Relaxed surfaces of MgMo2O4 (Fd-3m)

Miller indices refer to the conventional cell with roughly a = 9.0 Å. A slab's termination, or an adsorbate's site, needn't be the most stable one. Unless it was free, the lattice is the bulk crystal's, which may come from another functional.

A (111) slab with OH added as an adsorbate (1 H, 8 Mg, 16 Mo and 33 O atoms, net moment 1 μB), relaxed in r2SCAN+U with the first 17 atoms held:
58
Lattice="6.1805 0 0 0 10.8096 0 0 0 24.7212" pbc="T T F"
Mo 0.045 1.934 5.95
Mg 0.238 5.501 7.107
Mg 3.312 0.061 7.196
O 0.215 3.566 7.187
O 1.701 1.032 7.293
O 4.948 1.051 7.266
O 3.218 3.673 7.508
O 4.827 6.364 7.495
O 3.204 9.027 7.479
O 0.192 9.089 7.52
O 1.791 6.481 7.562
Mo 1.775 8.172 8.5
Mo 0.248 0.068 8.568
Mo 1.706 2.756 8.575
Mo 4.81 2.838 8.555
Mo 3.325 5.47 8.595
Mo 4.808 8.139 8.567
O 4.853 10.011 9.742
O 0.133 1.869 9.754
O 3.283 2.005 9.812
O 1.729 4.522 9.788
O 3.248 7.273 9.77
O 0.27 7.416 9.815
O 1.692 9.9 9.791
O 4.783 4.496 9.859
Mg 3.264 0.113 10.51
Mg 0.18 5.528 10.509
Mo 3.218 3.753 11.13
Mo 0.143 9.134 11.067
Mg 0.17 1.984 11.725
Mg 3.253 7.307 11.723
O 0.232 0.058 12.335
O 4.751 2.995 12.412
O 3.347 5.428 12.443
O 4.837 8.288 12.403
O 1.697 8.402 12.368
O 3.222 0.226 12.458
O 1.753 2.918 12.467
O 0.167 5.577 12.47
Mo 4.843 10.087 13.51
Mo 3.298 2.04 13.602
Mo 0.262 7.382 13.633
Mo 1.703 4.748 13.707
Mo 1.727 10.078 13.675
Mo 4.889 4.671 13.766
O 4.891 1.053 14.673
O 3.279 3.775 14.721
O 4.896 6.39 14.666
O 1.802 6.572 14.739
O 0.126 9.208 14.675
O 0.112 3.758 14.774
O 1.91 1.004 15.051
Mg 3.39 7.5 15.06
O 3.335 9.484 15.052
Mg 0.224 1.987 15.525
Mo 3.629 0.468 16.064
O 5.245 1.354 17.117
H 5.31 1.476 18.065

A (111) slab with OH added as an adsorbate (1 H, 8 Mg, 16 Mo and 33 O atoms, net moment 1 μB), relaxed in r2SCAN+U with the first 17 atoms held:
58
Lattice="6.1805 0 0 0 10.8096 0 0 0 24.7212" pbc="T T F"
Mo 0.045 1.934 5.95
Mg 0.238 5.501 7.107
Mg 3.312 0.061 7.196
O 0.215 3.566 7.187
O 1.701 1.032 7.293
O 4.948 1.051 7.266
O 3.218 3.673 7.508
O 4.827 6.364 7.495
O 3.204 9.027 7.479
O 0.192 9.089 7.52
O 1.791 6.481 7.562
Mo 1.775 8.172 8.5
Mo 0.248 0.068 8.568
Mo 1.706 2.756 8.575
Mo 4.81 2.838 8.555
Mo 3.325 5.47 8.595
Mo 4.808 8.139 8.567
O 4.856 10.009 9.746
O 0.132 1.869 9.755
O 3.283 2.006 9.812
O 1.731 4.522 9.788
O 3.248 7.273 9.77
O 0.27 7.416 9.815
O 1.693 9.901 9.788
O 4.783 4.496 9.859
Mg 3.265 0.112 10.51
Mg 0.181 5.528 10.51
Mo 3.22 3.753 11.132
Mo 0.149 9.133 11.069
Mg 0.174 1.983 11.727
Mg 3.261 7.308 11.724
O 0.239 0.059 12.338
O 4.754 2.994 12.416
O 3.35 5.429 12.443
O 4.844 8.287 12.404
O 1.707 8.403 12.37
O 3.23 0.225 12.457
O 1.758 2.916 12.471
O 0.174 5.574 12.47
Mo 4.849 10.087 13.512
Mo 3.301 2.036 13.602
Mo 0.269 7.381 13.631
Mo 1.709 4.747 13.71
Mo 1.732 10.08 13.678
Mo 4.893 4.675 13.767
O 4.898 1.05 14.675
O 3.285 3.773 14.721
O 4.902 6.392 14.67
O 1.809 6.564 14.746
O 0.133 9.206 14.675
O 0.117 3.761 14.776
O 1.908 1.005 15.054
Mg 3.394 7.501 15.063
O 3.34 9.483 15.051
Mg 0.225 1.992 15.525
Mo 3.63 0.473 16.065
O 5.226 1.385 17.115
H 5.243 1.551 18.058

A (111) slab with O added as an adsorbate (8 Mg, 16 Mo and 33 O atoms, net moment 4 μB), relaxed in r2SCAN+U with the first 17 atoms held:
57
Lattice="6.1805 0 0 0 10.8096 0 0 0 24.7212" pbc="T T F"
Mo 0.045 1.934 5.95
Mg 0.238 5.501 7.107
Mg 3.312 0.061 7.196
O 0.215 3.566 7.187
O 1.701 1.032 7.293
O 4.948 1.051 7.266
O 3.218 3.673 7.508
O 4.827 6.364 7.495
O 3.204 9.027 7.479
O 0.192 9.089 7.52
O 1.791 6.481 7.562
Mo 1.775 8.172 8.5
Mo 0.248 0.068 8.568
Mo 1.706 2.756 8.575
Mo 4.81 2.838 8.555
Mo 3.325 5.47 8.595
Mo 4.808 8.139 8.567
O 0.133 1.865 9.748
O 4.846 10.019 9.733
O 3.284 1.997 9.81
O 1.738 4.515 9.798
O 3.251 7.275 9.774
O 0.265 7.427 9.818
O 1.688 9.901 9.794
O 4.783 4.493 9.859
Mg 3.264 0.106 10.52
Mg 0.185 5.534 10.501
Mo 3.231 3.729 11.136
Mo 0.123 9.148 11.068
Mg 0.18 1.959 11.705
Mg 3.26 7.333 11.733
O 1.665 8.374 12.343
O 0.167 0.063 12.41
O 4.779 2.97 12.417
O 3.369 5.435 12.411
O 4.809 8.389 12.431
O 3.213 0.188 12.468
O 1.792 2.836 12.465
O 0.165 5.596 12.457
Mo 3.339 1.986 13.644
Mo 1.72 4.711 13.648
Mo 0.225 7.405 13.627
Mo 4.779 10.119 13.643
Mo 4.88 4.682 13.731
Mo 1.709 10.026 13.663
O 0.124 3.762 14.713
O 3.287 3.766 14.686
O 4.878 6.379 14.663
O 1.745 6.505 14.691
O 0.102 9.21 14.716
O 1.927 0.956 14.947
O 3.258 9.317 15.046
O 4.761 1.033 15.068
Mg 0.288 1.953 15.197
Mg 3.326 7.365 15.158
Mo 3.344 0.159 16.267
O 2.71 0.438 17.789

A (111) slab with O added as an adsorbate (8 Mg, 16 Mo and 33 O atoms, net moment 2 μB), relaxed in r2SCAN+U with the first 17 atoms held:
57
Lattice="6.1805 0 0 0 10.8096 0 0 0 24.7212" pbc="T T F"
Mo 0.045 1.934 5.95
Mg 0.238 5.501 7.107
Mg 3.312 0.061 7.196
O 0.215 3.566 7.187
O 1.701 1.032 7.293
O 4.948 1.051 7.266
O 3.218 3.673 7.508
O 4.827 6.364 7.495
O 3.204 9.027 7.479
O 0.192 9.089 7.52
O 1.791 6.481 7.562
Mo 1.775 8.172 8.5
Mo 0.248 0.068 8.568
Mo 1.706 2.756 8.575
Mo 4.81 2.838 8.555
Mo 3.325 5.47 8.595
Mo 4.808 8.139 8.567
O 0.132 1.866 9.748
O 4.848 10.018 9.737
O 3.284 1.995 9.81
O 1.737 4.516 9.796
O 3.25 7.274 9.773
O 0.267 7.428 9.818
O 1.691 9.903 9.792
O 4.781 4.491 9.862
Mg 3.264 0.105 10.525
Mg 0.182 5.534 10.498
Mo 3.223 3.726 11.134
Mo 0.127 9.149 11.07
Mg 0.171 1.96 11.703
Mg 3.262 7.332 11.731
O 1.673 8.379 12.349
O 0.179 0.065 12.408
O 4.76 2.954 12.431
O 3.348 5.434 12.407
O 4.819 8.371 12.416
O 3.207 0.192 12.476
O 1.777 2.851 12.463
O 0.149 5.589 12.453
Mo 0.226 7.397 13.624
Mo 4.781 10.105 13.634
Mo 3.307 1.99 13.654
Mo 1.704 4.721 13.655
Mo 4.855 4.691 13.726
Mo 1.707 10.024 13.668
O 0.097 3.78 14.714
O 3.269 3.771 14.694
O 4.868 6.384 14.656
O 1.746 6.509 14.704
O 0.111 9.198 14.708
O 1.838 0.994 14.947
O 3.288 9.322 15.041
O 4.709 0.981 15.054
Mg 0.183 1.961 15.157
Mg 3.326 7.374 15.17
Mo 3.22 0.184 16.265
O 3.147 0.21 17.943

A (111) slab with O2H added as an adsorbate (1 H, 8 Mg, 16 Mo and 34 O atoms, net moment 1 μB), relaxed in r2SCAN+U with the first 17 atoms held:
59
Lattice="6.1805 0 0 0 10.8096 0 0 0 24.7212" pbc="T T F"
Mo 0.045 1.934 5.95
Mg 0.238 5.501 7.107
Mg 3.312 0.061 7.196
O 0.215 3.566 7.187
O 1.701 1.032 7.293
O 4.948 1.051 7.266
O 3.218 3.673 7.508
O 4.827 6.364 7.495
O 3.204 9.027 7.479
O 0.192 9.089 7.52
O 1.791 6.481 7.562
Mo 1.775 8.172 8.5
Mo 0.248 0.068 8.568
Mo 1.706 2.756 8.575
Mo 4.81 2.838 8.555
Mo 3.325 5.47 8.595
Mo 4.808 8.139 8.567
O 0.127 1.869 9.758
O 3.285 1.994 9.796
O 1.727 4.525 9.782
O 3.247 7.274 9.769
O 0.271 7.423 9.819
O 1.696 9.901 9.791
O 4.867 10.003 9.752
O 4.777 4.487 9.869
Mg 3.27 0.11 10.482
Mg 0.174 5.533 10.493
Mo 3.199 3.724 11.124
Mo 0.158 9.14 11.094
Mg 0.126 1.953 11.741
Mg 3.256 7.318 11.72
O 0.231 0.055 12.368
O 3.251 0.301 12.426
O 1.743 2.862 12.442
O 3.325 5.419 12.411
O 4.833 8.315 12.399
O 1.714 8.406 12.406
O 4.668 2.907 12.465
O 0.147 5.561 12.459
Mo 4.808 10.106 13.546
Mo 0.24 7.383 13.615
Mo 3.179 1.937 13.69
Mo 1.69 4.701 13.651
Mo 4.871 4.654 13.72
Mo 1.771 10.128 13.701
O 3.258 3.656 14.628
O 4.868 6.364 14.624
O 0.159 9.231 14.631
O 0.085 3.757 14.721
O 1.75 6.488 14.713
O 4.748 1.014 14.811
O 1.799 1.113 14.843
Mg 3.33 7.439 15.014
O 3.352 9.378 15.021
Mg 0.177 1.981 15.482
Mo 4.157 10.801 16.472
O 5.539 1.418 17.271
O 0.252 0.788 18.25
H 0.027 1.307 19.034

A (111) slab with O2H added as an adsorbate (1 H, 8 Mg, 16 Mo and 34 O atoms, net moment 1 μB), relaxed in r2SCAN+U with the first 17 atoms held:
59
Lattice="6.1805 0 0 0 10.8096 0 0 0 24.7212" pbc="T T F"
Mo 0.045 1.934 5.95
Mg 0.238 5.501 7.107
Mg 3.312 0.061 7.196
O 0.215 3.566 7.187
O 1.701 1.032 7.293
O 4.948 1.051 7.266
O 3.218 3.673 7.508
O 4.827 6.364 7.495
O 3.204 9.027 7.479
O 0.192 9.089 7.52
O 1.791 6.481 7.562
Mo 1.775 8.172 8.5
Mo 0.248 0.068 8.568
Mo 1.706 2.756 8.575
Mo 4.81 2.838 8.555
Mo 3.325 5.47 8.595
Mo 4.808 8.139 8.567
O 0.129 1.864 9.75
O 3.285 1.988 9.803
O 1.723 4.527 9.776
O 3.247 7.278 9.78
O 0.272 7.44 9.829
O 1.697 9.906 9.786
O 4.869 10.003 9.754
O 4.782 4.493 9.856
Mg 3.271 0.098 10.485
Mg 0.175 5.538 10.489
Mo 3.207 3.735 11.115
Mo 0.158 9.163 11.1
Mg 0.155 1.954 11.72
Mg 3.277 7.338 11.741
O 0.224 0.073 12.413
O 3.175 0.1 12.437
O 1.767 2.845 12.422
O 4.717 2.934 12.406
O 3.345 5.429 12.403
O 0.154 5.557 12.448
O 4.861 8.334 12.412
O 1.719 8.454 12.425
Mo 3.279 1.93 13.605
Mo 1.71 4.682 13.641
Mo 0.251 7.347 13.604
Mo 4.792 10.097 13.614
Mo 4.863 4.642 13.717
Mo 1.766 10.1 13.73
O 4.88 6.353 14.627
O 0.256 9.222 14.598
O 0.102 3.738 14.694
O 3.272 3.69 14.658
O 1.748 6.46 14.713
O 1.847 0.944 14.943
O 4.772 1.022 14.855
O 3.298 9.298 14.886
Mg 3.328 7.391 15.078
Mg 0.217 1.955 15.376
Mo 3.49 0.726 16.45
O 6.03 1.871 17.396
O 5.076 0.803 17.787
H 5.725 2.629 17.91

A (111) slab with O2H added as an adsorbate (1 H, 8 Mg, 16 Mo and 34 O atoms, net moment 1 μB), relaxed in r2SCAN+U with the first 17 atoms held:
59
Lattice="6.1805 0 0 0 10.8096 0 0 0 24.7212" pbc="T T F"
Mo 0.045 1.934 5.95
Mg 0.238 5.501 7.107
Mg 3.312 0.061 7.196
O 0.215 3.566 7.187
O 1.701 1.032 7.293
O 4.948 1.051 7.266
O 3.218 3.673 7.508
O 4.827 6.364 7.495
O 3.204 9.027 7.479
O 0.192 9.089 7.52
O 1.791 6.481 7.562
Mo 1.775 8.172 8.5
Mo 0.248 0.068 8.568
Mo 1.706 2.756 8.575
Mo 4.81 2.838 8.555
Mo 3.325 5.47 8.595
Mo 4.808 8.139 8.567
O 4.849 10.015 9.739
O 0.133 1.868 9.753
O 3.284 2.003 9.813
O 1.735 4.518 9.794
O 3.249 7.274 9.77
O 0.268 7.42 9.815
O 1.69 9.9 9.792
O 4.783 4.494 9.86
Mg 3.263 0.111 10.517
Mg 0.182 5.531 10.503
Mo 3.224 3.742 11.134
Mo 0.133 9.141 11.067
Mg 0.175 1.973 11.72
Mg 3.257 7.324 11.722
O 0.201 0.061 12.364
O 4.759 2.979 12.426
O 3.354 5.437 12.426
O 4.824 8.332 12.416
O 1.683 8.388 12.358
O 3.215 0.212 12.466
O 1.774 2.884 12.47
O 0.165 5.586 12.462
Mo 3.31 2.011 13.63
Mo 0.244 7.392 13.631
Mo 4.814 10.104 13.575
Mo 1.712 4.738 13.681
Mo 4.877 4.687 13.744
Mo 1.711 10.056 13.671
O 0.115 3.782 14.747
O 3.281 3.773 14.712
O 4.883 6.389 14.671
O 1.777 6.541 14.728
O 0.115 9.202 14.7
O 4.825 1.019 14.872
O 1.881 0.983 15.001
O 3.292 9.429 15.045
Mg 3.36 7.466 15.078
Mg 0.248 2.001 15.399
Mo 3.473 0.377 16.182
O 5.763 1.919 17.391
O 4.504 1.143 17.679
H 5.533 2.76 17.807

A (111) slab with O2H added as an adsorbate (1 H, 8 Mg, 16 Mo and 34 O atoms, net moment 1 μB), relaxed in r2SCAN+U with the first 17 atoms held:
59
Lattice="6.1805 0 0 0 10.8096 0 0 0 24.7212" pbc="T T F"
Mo 0.045 1.934 5.95
Mg 0.238 5.501 7.107
Mg 3.312 0.061 7.196
O 0.215 3.566 7.187
O 1.701 1.032 7.293
O 4.948 1.051 7.266
O 3.218 3.673 7.508
O 4.827 6.364 7.495
O 3.204 9.027 7.479
O 0.192 9.089 7.52
O 1.791 6.481 7.562
Mo 1.775 8.172 8.5
Mo 0.248 0.068 8.568
Mo 1.706 2.756 8.575
Mo 4.81 2.838 8.555
Mo 3.325 5.47 8.595
Mo 4.808 8.139 8.567
O 0.132 1.865 9.743
O 4.852 10.016 9.741
O 3.284 1.995 9.811
O 1.738 4.515 9.798
O 3.25 7.274 9.772
O 0.267 7.43 9.821
O 1.69 9.902 9.794
O 4.781 4.491 9.863
Mg 3.266 0.103 10.523
Mg 0.183 5.534 10.503
Mo 3.225 3.725 11.139
Mo 0.132 9.148 11.078
Mg 0.172 1.96 11.692
Mg 3.265 7.326 11.729
O 0.188 0.073 12.416
O 4.768 2.956 12.427
O 3.351 5.43 12.418
O 1.676 8.371 12.353
O 4.827 8.354 12.423
O 3.217 0.187 12.471
O 1.769 2.853 12.464
O 0.154 5.584 12.458
Mo 3.307 1.985 13.649
Mo 0.236 7.389 13.634
Mo 4.786 10.096 13.632
Mo 1.705 4.716 13.664
Mo 4.863 4.681 13.733
Mo 1.725 10.024 13.674
O 0.101 3.756 14.72
O 3.272 3.766 14.699
O 4.881 6.372 14.67
O 1.751 6.503 14.723
O 0.121 9.197 14.712
O 1.889 0.978 14.948
O 4.682 0.978 15.031
O 3.293 9.326 15.037
Mg 0.203 1.91 15.05
Mg 3.337 7.38 15.142
Mo 3.29 0.145 16.319
O 3.573 10.356 18.198
O 3.574 1.017 18.389
H 2.777 1.151 18.922

A (111) slab with O2H added as an adsorbate (1 H, 8 Mg, 16 Mo and 34 O atoms, net moment 1 μB), relaxed in r2SCAN+U with the first 17 atoms held:
59
Lattice="6.1805 0 0 0 10.8096 0 0 0 24.7212" pbc="T T F"
Mo 0.045 1.934 5.95
Mg 0.238 5.501 7.107
Mg 3.312 0.061 7.196
O 0.215 3.566 7.187
O 1.701 1.032 7.293
O 4.948 1.051 7.266
O 3.218 3.673 7.508
O 4.827 6.364 7.495
O 3.204 9.027 7.479
O 0.192 9.089 7.52
O 1.791 6.481 7.562
Mo 1.775 8.172 8.5
Mo 0.248 0.068 8.568
Mo 1.706 2.756 8.575
Mo 4.81 2.838 8.555
Mo 3.325 5.47 8.595
Mo 4.808 8.139 8.567
O 4.843 10.02 9.729
O 0.132 1.871 9.758
O 3.285 1.999 9.81
O 1.728 4.521 9.791
O 3.252 7.274 9.77
O 0.264 7.415 9.811
O 1.692 9.899 9.792
O 4.782 4.492 9.859
Mg 3.266 0.11 10.525
Mg 0.175 5.532 10.502
Mo 3.218 3.735 11.12
Mo 0.121 9.142 11.058
Mg 0.166 1.966 11.733
Mg 3.262 7.343 11.722
O 1.661 8.352 12.337
O 0.198 0.055 12.357
O 4.732 2.967 12.442
O 3.311 5.442 12.401
O 4.808 8.389 12.427
O 3.24 0.22 12.477
O 1.794 2.863 12.468
O 0.097 5.568 12.466
Mo 0.208 7.395 13.624
Mo 1.711 10.028 13.63
Mo 4.828 10.14 13.646
Mo 3.302 1.992 13.655
Mo 1.675 4.736 13.653
Mo 4.793 4.709 13.74
O 0.047 3.818 14.683
O 4.823 6.408 14.655
O 1.737 6.523 14.706
O 0.139 9.189 14.705
O 1.734 0.998 14.817
O 3.196 3.757 14.789
O 3.314 9.422 15.024
O 4.778 1.008 15.091
Mg 3.299 7.477 15.106
Mg 0.23 2.096 15.45
Mo 3.132 0.461 16.145
H 2.296 3.322 16.222
O 1.626 2.866 16.824
O 2.412 1.771 17.428

A (111) slab (8 Mg, 16 Mo and 32 O atoms), relaxed in r2SCAN+U with the first 17 atoms held:
56
Lattice="6.1805 0 0 0 10.8096 0 0 0 24.7212" pbc="T T F"
Mo 0.045 1.934 5.95
Mg 0.238 5.501 7.107
Mg 3.312 0.061 7.196
O 0.215 3.566 7.187
O 1.701 1.032 7.293
O 4.948 1.051 7.266
O 3.218 3.673 7.508
O 4.827 6.364 7.495
O 3.204 9.027 7.479
O 0.192 9.089 7.52
O 1.791 6.481 7.562
Mo 1.775 8.172 8.5
Mo 0.248 0.068 8.568
Mo 1.706 2.756 8.575
Mo 4.81 2.838 8.555
Mo 3.325 5.47 8.595
Mo 4.808 8.139 8.567
O 0.132 1.866 9.743
O 4.85 10.018 9.739
O 3.284 1.994 9.813
O 1.739 4.514 9.799
O 3.25 7.274 9.77
O 0.267 7.43 9.816
O 1.693 9.905 9.792
O 4.778 4.489 9.865
Mg 3.267 0.101 10.533
Mg 0.183 5.537 10.496
Mo 3.221 3.722 11.137
Mo 0.131 9.152 11.077
Mg 0.167 1.938 11.694
Mg 3.267 7.343 11.725
O 0.175 0.062 12.422
O 4.762 2.94 12.43
O 3.345 5.441 12.402
O 0.146 5.592 12.448
O 1.67 8.365 12.355
O 4.829 8.37 12.421
O 3.212 0.175 12.484
O 1.769 2.834 12.458
Mo 3.305 1.976 13.648
Mo 1.7 4.712 13.641
Mo 0.223 7.39 13.638
Mo 4.851 4.689 13.711
Mo 1.714 10.003 13.683
Mo 4.775 10.089 13.666
O 0.096 3.804 14.717
O 3.268 3.765 14.68
O 4.872 6.364 14.661
O 1.708 6.465 14.732
O 0.113 9.182 14.741
O 1.824 1.002 14.956
O 4.726 0.992 15.042
O 3.285 9.238 14.955
Mg 0.184 1.976 15.061
Mg 3.305 7.337 15.104
Mo 3.206 0.297 16.275

A (111) slab with H added as an adsorbate (1 H, 8 Mg, 16 Mo and 32 O atoms, net moment 1 μB), relaxed in r2SCAN+U with the first 17 atoms held:
57
Lattice="6.1805 0 0 0 10.8096 0 0 0 24.7212" pbc="T T F"
Mo 0.045 1.934 5.95
Mg 0.238 5.501 7.107
Mg 3.312 0.061 7.196
O 0.215 3.566 7.187
O 1.701 1.032 7.293
O 4.948 1.051 7.266
O 3.218 3.673 7.508
O 4.827 6.364 7.495
O 3.204 9.027 7.479
O 0.192 9.089 7.52
O 1.791 6.481 7.562
Mo 1.775 8.172 8.5
Mo 0.248 0.068 8.568
Mo 1.706 2.756 8.575
Mo 4.81 2.838 8.555
Mo 3.325 5.47 8.595
Mo 4.808 8.139 8.567
O 0.132 1.867 9.732
O 4.851 10.014 9.739
O 3.284 1.992 9.814
O 1.738 4.512 9.808
O 3.251 7.277 9.768
O 0.267 7.428 9.818
O 1.691 9.902 9.792
O 4.768 4.479 9.883
Mg 3.268 0.1 10.528
Mg 0.18 5.54 10.521
Mo 3.206 3.713 11.148
Mo 0.135 9.147 11.082
Mg 0.154 1.961 11.668
Mg 3.258 7.374 11.721
O 0.171 0.082 12.392
O 3.278 5.466 12.361
O 1.684 8.408 12.36
O 4.823 8.386 12.446
O 3.208 0.228 12.471
O 1.689 2.915 12.509
O 4.786 2.926 12.458
O 0.148 5.657 12.472
Mo 4.784 10.142 13.635
Mo 3.259 2.033 13.652
Mo 1.72 4.82 13.67
Mo 4.793 4.756 13.689
Mo 0.239 7.442 13.678
Mo 1.701 10.082 13.677
O 3.222 3.811 14.722
O 0.108 9.256 14.733
O 1.757 1.075 14.84
O 4.951 6.474 14.797
O 1.767 6.55 14.789
Mg 0.173 2.08 14.863
O 4.73 1.076 14.992
O 0.178 3.998 15.061
Mg 3.379 7.436 15.136
O 3.289 9.382 15.059
H 0.144 4.618 15.799
Mo 3.346 0.217 16.264

A (111) slab with H added as an adsorbate (1 H, 8 Mg, 16 Mo and 32 O atoms, net moment 1 μB), relaxed in r2SCAN+U with the first 17 atoms held:
57
Lattice="6.1805 0 0 0 10.8096 0 0 0 24.7212" pbc="T T F"
Mo 0.045 1.934 5.95
Mg 0.238 5.501 7.107
Mg 3.312 0.061 7.196
O 0.215 3.566 7.187
O 1.701 1.032 7.293
O 4.948 1.051 7.266
O 3.218 3.673 7.508
O 4.827 6.364 7.495
O 3.204 9.027 7.479
O 0.192 9.089 7.52
O 1.791 6.481 7.562
Mo 1.775 8.172 8.5
Mo 0.248 0.068 8.568
Mo 1.706 2.756 8.575
Mo 4.81 2.838 8.555
Mo 3.325 5.47 8.595
Mo 4.808 8.139 8.567
O 0.134 1.864 9.742
O 4.855 10.008 9.75
O 3.283 1.989 9.807
O 1.73 4.519 9.793
O 3.252 7.28 9.765
O 0.264 7.422 9.821
O 1.678 9.896 9.807
O 4.781 4.491 9.863
Mg 3.269 0.106 10.526
Mg 0.184 5.531 10.524
Mo 3.214 3.733 11.133
Mo 0.13 9.132 11.085
Mg 0.188 1.96 11.693
Mg 3.272 7.326 11.711
O 1.694 8.378 12.347
O 0.212 0.057 12.382
O 4.782 2.936 12.404
O 3.314 5.457 12.381
O 3.252 0.196 12.474
O 1.758 2.887 12.489
O 0.175 5.632 12.483
O 4.829 8.327 12.495
Mo 0.322 7.422 13.638
Mo 4.837 10.13 13.637
Mo 3.312 2.009 13.652
Mo 4.862 4.639 13.685
Mo 1.726 4.752 13.706
Mo 1.736 10.07 13.671
O 3.267 3.76 14.738
O 0.157 9.209 14.728
O 1.813 1.031 14.843
O 1.827 6.567 14.767
O 0.196 3.946 14.914
O 4.81 1.049 14.986
O 5.053 6.43 14.997
Mg 0.256 2.09 15.051
Mg 3.418 7.463 15.101
O 3.341 9.387 15.063
H 5.618 6.048 15.684
Mo 3.425 0.238 16.265

A (111) slab with H added as an adsorbate (1 H, 8 Mg, 16 Mo and 32 O atoms, net moment 1 μB), relaxed in r2SCAN+U with the first 17 atoms held:
57
Lattice="6.1805 0 0 0 10.8096 0 0 0 24.7212" pbc="T T F"
Mo 0.045 1.934 5.95
Mg 0.238 5.501 7.107
Mg 3.312 0.061 7.196
O 0.215 3.566 7.187
O 1.701 1.032 7.293
O 4.948 1.051 7.266
O 3.218 3.673 7.508
O 4.827 6.364 7.495
O 3.204 9.027 7.479
O 0.192 9.089 7.52
O 1.791 6.481 7.562
Mo 1.775 8.172 8.5
Mo 0.248 0.068 8.568
Mo 1.706 2.756 8.575
Mo 4.81 2.838 8.555
Mo 3.325 5.47 8.595
Mo 4.808 8.139 8.567
O 0.132 1.863 9.738
O 4.853 10.01 9.748
O 3.282 1.983 9.803
O 1.723 4.523 9.789
O 3.252 7.279 9.766
O 0.263 7.42 9.819
O 1.675 9.892 9.806
O 4.773 4.488 9.867
Mg 3.265 0.099 10.529
Mg 0.175 5.531 10.523
Mo 3.199 3.727 11.125
Mo 0.124 9.128 11.088
Mg 0.168 1.932 11.687
Mg 3.261 7.32 11.712
O 0.2 0.044 12.401
O 4.756 2.907 12.399
O 3.279 5.445 12.379
O 1.674 8.361 12.355
O 3.231 0.172 12.48
O 1.737 2.869 12.474
O 0.145 5.617 12.484
O 4.83 8.31 12.482
Mo 3.281 1.994 13.643
Mo 4.812 10.095 13.649
Mo 4.83 4.62 13.674
Mo 1.69 4.729 13.702
Mo 0.3 7.398 13.652
Mo 1.728 10.036 13.685
O 3.237 3.743 14.725
O 0.142 9.186 14.741
O 1.787 6.521 14.78
O 1.788 1.03 14.879
O 0.155 3.922 14.91
O 4.749 1.016 15.006
O 5.03 6.39 15.014
O 3.329 9.304 15.01
Mg 0.2 2.065 15.06
Mg 3.383 7.405 15.122
H 5.6 5.968 15.675
Mo 3.325 0.304 16.248

A (111) slab with H added as an adsorbate (1 H, 8 Mg, 16 Mo and 32 O atoms, net moment 1 μB), relaxed in r2SCAN+U with the first 17 atoms held:
57
Lattice="6.1805 0 0 0 10.8096 0 0 0 24.7212" pbc="T T F"
Mo 0.045 1.934 5.95
Mg 0.238 5.501 7.107
Mg 3.312 0.061 7.196
O 0.215 3.566 7.187
O 1.701 1.032 7.293
O 4.948 1.051 7.266
O 3.218 3.673 7.508
O 4.827 6.364 7.495
O 3.204 9.027 7.479
O 0.192 9.089 7.52
O 1.791 6.481 7.562
Mo 1.775 8.172 8.5
Mo 0.248 0.068 8.568
Mo 1.706 2.756 8.575
Mo 4.81 2.838 8.555
Mo 3.325 5.47 8.595
Mo 4.808 8.139 8.567
O 0.132 1.861 9.741
O 4.857 10.011 9.75
O 3.285 1.992 9.81
O 1.721 4.525 9.783
O 3.252 7.281 9.762
O 0.267 7.418 9.817
O 1.687 9.898 9.801
O 4.765 4.483 9.872
Mg 3.267 0.106 10.527
Mg 0.169 5.526 10.522
Mo 3.195 3.731 11.136
Mo 0.13 9.13 11.073
Mg 0.137 1.949 11.695
Mg 3.25 7.317 11.706
O 0.156 0.045 12.399
O 4.723 2.898 12.405
O 3.23 5.458 12.401
O 1.67 8.35 12.392
O 4.832 8.329 12.426
O 3.183 0.183 12.477
O 1.707 2.898 12.478
O 0.099 5.602 12.476
Mo 0.146 7.396 13.64
Mo 4.762 10.114 13.644
Mo 3.289 1.995 13.653
Mo 1.637 4.678 13.677
Mo 4.786 4.656 13.731
Mo 1.676 10.037 13.671
O 3.171 3.741 14.745
O 0.086 9.189 14.725
O 4.884 6.467 14.777
O 1.784 1.006 14.944
O 4.753 1.03 14.913
O 0.165 3.896 14.906
O 1.611 6.457 15.033
O 3.248 9.311 15.032
Mg 0.168 2.045 15.065
Mg 3.314 7.393 15.118
H 1.04 6.133 15.745
Mo 3.091 0.178 16.252

A (111) slab with H added as an adsorbate (1 H, 8 Mg, 16 Mo and 32 O atoms, net moment 1 μB), relaxed in r2SCAN+U with the first 17 atoms held:
57
Lattice="6.1805 0 0 0 10.8096 0 0 0 24.7212" pbc="T T F"
Mo 0.045 1.934 5.95
Mg 0.238 5.501 7.107
Mg 3.312 0.061 7.196
O 0.215 3.566 7.187
O 1.701 1.032 7.293
O 4.948 1.051 7.266
O 3.218 3.673 7.508
O 4.827 6.364 7.495
O 3.204 9.027 7.479
O 0.192 9.089 7.52
O 1.791 6.481 7.562
Mo 1.775 8.172 8.5
Mo 0.248 0.068 8.568
Mo 1.706 2.756 8.575
Mo 4.81 2.838 8.555
Mo 3.325 5.47 8.595
Mo 4.808 8.139 8.567
O 0.131 1.866 9.747
O 4.836 10.024 9.721
O 3.283 1.993 9.813
O 1.74 4.512 9.802
O 3.253 7.275 9.771
O 0.263 7.417 9.808
O 1.684 9.899 9.796
O 4.775 4.486 9.869
Mg 3.262 0.103 10.51
Mg 0.181 5.531 10.495
Mo 3.22 3.716 11.143
Mo 0.107 9.142 11.062
Mg 0.151 1.934 11.701
Mg 3.256 7.334 11.726
O 1.642 8.334 12.32
O 0.13 0.046 12.403
O 4.758 2.944 12.443
O 3.338 5.439 12.406
O 4.816 8.377 12.443
O 3.217 0.162 12.461
O 1.761 2.828 12.46
O 0.135 5.602 12.451
Mo 1.696 4.71 13.64
Mo 0.219 7.379 13.633
Mo 1.714 10.018 13.614
Mo 3.273 1.955 13.666
Mo 4.843 4.677 13.713
Mo 4.727 10.086 13.688
O 0.094 3.82 14.733
O 3.252 3.757 14.682
O 4.876 6.359 14.666
O 1.704 6.476 14.726
O 0.116 9.181 14.773
O 1.829 0.947 14.854
O 3.234 9.23 14.922
O 4.772 1.033 15.054
Mg 0.295 2.009 15.105
Mg 3.314 7.331 15.113
H 4.246 0.791 15.826
Mo 1.543 9.9 16.457
